Relaxed point defects in WTiCo6 (P4/mmm)

Each is one defect in a periodic cell, named by the atoms that it adds and removes. Nearby atoms may have rearranged, and its site needn't be the most stable one. Unless it was free, the lattice is the bulk crystal's, which may come from another functional.

One interstitial H atom (Co30HTi5W5, net moment 17.5 μB), relaxed in r2SCAN with the lattice free:
41
Lattice="3.5907 0.0004 7.0642 7.1813 -3.6007 -0.0001 17.9524 -0.0017 0.0006" pbc="T T T"
W 14.367 -3.597 0.002
Co 5.375 -1.809 0.021
W 3.574 -0.001 0.006
W 14.349 -0.017 0.001
W 17.959 -0.02 0.003
Co 12.562 -3.598 1.741
Co 7.168 -1.805 1.746
Co 10.764 -1.802 1.727
Co 14.363 -1.809 1.729
Co 17.957 -1.814 1.746
Co 1.79 -0.009 1.747
Co 8.976 -0.002 1.733
Co 12.562 -0.014 1.745
Co 16.153 -0.016 1.741
Co 21.538 -1.812 1.756
Ti 10.773 -3.559 3.514
Ti 14.367 -3.573 3.515
Co 8.964 -1.805 3.485
Co 12.562 -1.804 3.524
Co 16.162 -1.81 3.526
Co 19.756 -1.815 3.526
Co 23.327 -1.807 3.517
Ti 14.364 -0.063 3.526
Ti 10.755 -0.026 3.517
Ti 17.942 -0.017 3.516
H 8.968 -1.801 5.231
Co 16.151 -3.59 5.319
Co 7.152 -1.804 5.304
Co 10.78 -1.806 5.323
Co 14.36 -1.813 5.322
Co 17.958 -1.81 5.302
Co 21.542 -1.806 5.289
Co 5.381 -0.001 5.304
Co 12.561 -0.014 5.304
Co 16.157 -0.011 5.303
Co 19.745 -0.022 5.308
Co 19.753 -1.805 7.049
Co 12.556 -1.808 7.059
Co 16.157 -1.807 7.055
Co 23.337 -1.811 7.057
W 14.36 -0.004 7.051
